Relaxed structures from a DFT study of a vacancy of O next to interstitial H in HfO2 (Pca21)

They can include metastable forms and reference structures, such as a clean host or a free molecule. Learned potentials proposed many of the starting structures, and made any amorphous part.

A periodic cell (HHf48O95, charge -3), relaxed in r2SCAN:
144
Lattice="-5.2462 -10.0603 5.0588 -5.2462 5.0301 -10.1176 5.2462 -5.0301 -10.1176" pbc="T T T"
Hf -0.099 -1.232 -17.706
O -1.382 0.183 -16.467
O -1.41 -4.844 -16.449
O -3.303 -2.873 -15.88
O -0.69 -2.14 -15.838
Hf -2.441 -6.189 -15.165
Hf 0.201 -3.858 -15.244
Hf -2.434 -1.171 -15.192
O -3.834 -5.206 -13.899
O -1.207 -4.807 -13.925
O -3.849 -0.218 -13.931
O -1.206 0.177 -13.939
O -4.529 -7.853 -13.323
O -1.925 -7.159 -13.339
O -4.557 -2.859 -13.342
O 0.697 -2.868 -13.345
O -1.937 -2.146 -13.341
Hf -0.157 -6.18 -12.665
Hf 2.466 -3.88 -12.654
Hf -0.169 -1.181 -12.657
Hf -2.847 1.174 -12.709
Hf -2.744 -8.855 -12.605
Hf -5.413 -6.188 -12.639
Hf -2.796 -3.834 -12.643
O -4.024 -5.217 -11.365
O 1.213 -5.217 -11.388
O 3.82 -4.858 -11.367
O -1.407 -4.813 -11.388
O -4.022 -0.124 -11.353
O -1.426 0.237 -11.411
O -4.001 -10.261 -11.347
O -1.396 -9.834 -11.329
O -3.569 2.418 -11.264
O -3.321 -7.884 -10.781
O -5.933 -7.2 -10.844
O -0.717 -7.172 -10.826
O 1.929 -2.866 -10.825
O -3.323 -2.848 -10.82
O -5.938 -2.193 -10.803
O -0.704 -2.142 -10.831
Hf -2.431 -11.245 -10.103
Hf -5.072 -8.891 -10.112
Hf 0.144 -8.873 -10.1
Hf -2.454 -6.176 -10.111
Hf 2.826 -6.223 -10.132
Hf -5.075 -3.86 -10.085
Hf 0.17 -3.842 -10.13
Hf -2.479 -1.113 -10.132
Hf -4.878 1.39 -9.86
H -4.805 3.188 -9.333
O 1.41 -5.243 -8.871
O -6.451 -4.867 -8.853
O 4.038 -4.852 -8.857
O -1.209 -4.834 -8.865
O -6.492 0.201 -8.892
O -1.218 0.179 -8.865
O -3.831 -10.252 -8.836
O -1.222 -9.86 -8.814
O -3.835 -5.232 -8.822
O -3.897 -0.288 -8.817
O -7.132 -7.236 -8.361
O -1.93 -12.218 -8.251
O -4.56 -7.901 -8.252
O 0.719 -7.892 -8.279
O -1.916 -7.204 -8.306
O 3.393 -7.242 -8.325
O -4.568 -2.886 -8.266
O 0.71 -2.87 -8.321
O -7.166 -2.182 -8.275
O -1.931 -2.172 -8.322
Hf -0.163 -11.242 -7.581
Hf -2.806 -8.883 -7.577
Hf 2.465 -8.91 -7.605
Hf -0.174 -6.205 -7.608
Hf 2.478 -3.879 -7.622
Hf -2.813 -3.833 -7.571
Hf -0.178 -1.168 -7.602
Hf -5.429 -1.132 -7.6
Hf -2.862 1.187 -7.6
Hf -5.475 -6.195 -7.528
Hf -8.029 -3.881 -7.521
O 1.238 -5.254 -6.357
O -1.414 -4.866 -6.352
O -4.038 -10.259 -6.317
O 1.212 -10.242 -6.312
O -1.416 -9.856 -6.303
O -4.035 -5.264 -6.286
O -9.354 -5.145 -6.287
O -6.619 -4.802 -6.322
O -3.981 -0.268 -6.295
O -1.349 0.192 -6.319
O -0.721 -2.214 -5.859
O -0.696 -12.216 -5.758
O -3.347 -7.889 -5.753
O -0.698 -7.2 -5.786
O -3.321 -2.897 -5.758
O 1.95 -2.888 -5.832
O -6.068 -7.218 -5.677
O -8.57 -2.827 -5.744
O -5.938 -2.149 -5.726
O -3.275 2.133 -5.682
Hf -2.452 -11.23 -5.061
Hf -5.096 -8.888 -5.06
Hf 0.165 -3.883 -5.134
Hf -2.427 -1.173 -5.081
Hf 0.174 -13.9 -5.022
Hf 0.173 -8.871 -5.046
Hf -2.451 -6.192 -5.039
Hf -5.109 -3.883 -5.043
Hf -7.886 -6.48 -4.8
O -3.838 -10.248 -3.794
O -1.214 -9.871 -3.791
O -3.8 -5.207 -3.754
O -1.183 -4.844 -3.825
O -3.828 -0.194 -3.797
O -1.186 0.169 -3.77
O -9.026 -5.1 -3.713
O -6.435 -4.849 -3.742
O 0.705 -2.841 -3.463
O -1.911 -12.232 -3.258
O -1.909 -7.225 -3.264
O -1.922 -2.178 -3.323
O -4.57 -7.892 -3.235
O -4.563 -2.857 -3.215
O -7.187 -7.108 -2.929
Hf -2.797 -8.885 -2.527
Hf -5.381 -6.177 -2.478
Hf -0.177 -6.167 -2.479
Hf -2.763 -3.813 -2.488
Hf -0.116 -1.273 -2.475
O -1.538 -5 -1.353
O -4.016 -10.283 -1.259
O -1.411 -9.869 -1.26
O -4.07 -5.195 -1.215
O -0.908 -2.353 -0.931
O -3.323 -7.901 -0.737
O -3.393 -2.847 -0.694
O -5.887 -7.16 -0.594
Hf -2.455 -11.251 -0.004
Hf -5.066 -8.91 0.027
Hf -2.463 -6.208 0.012
O -3.791 -10.246 1.283
O -3.853 -5.229 1.284
O -4.539 -7.891 1.837
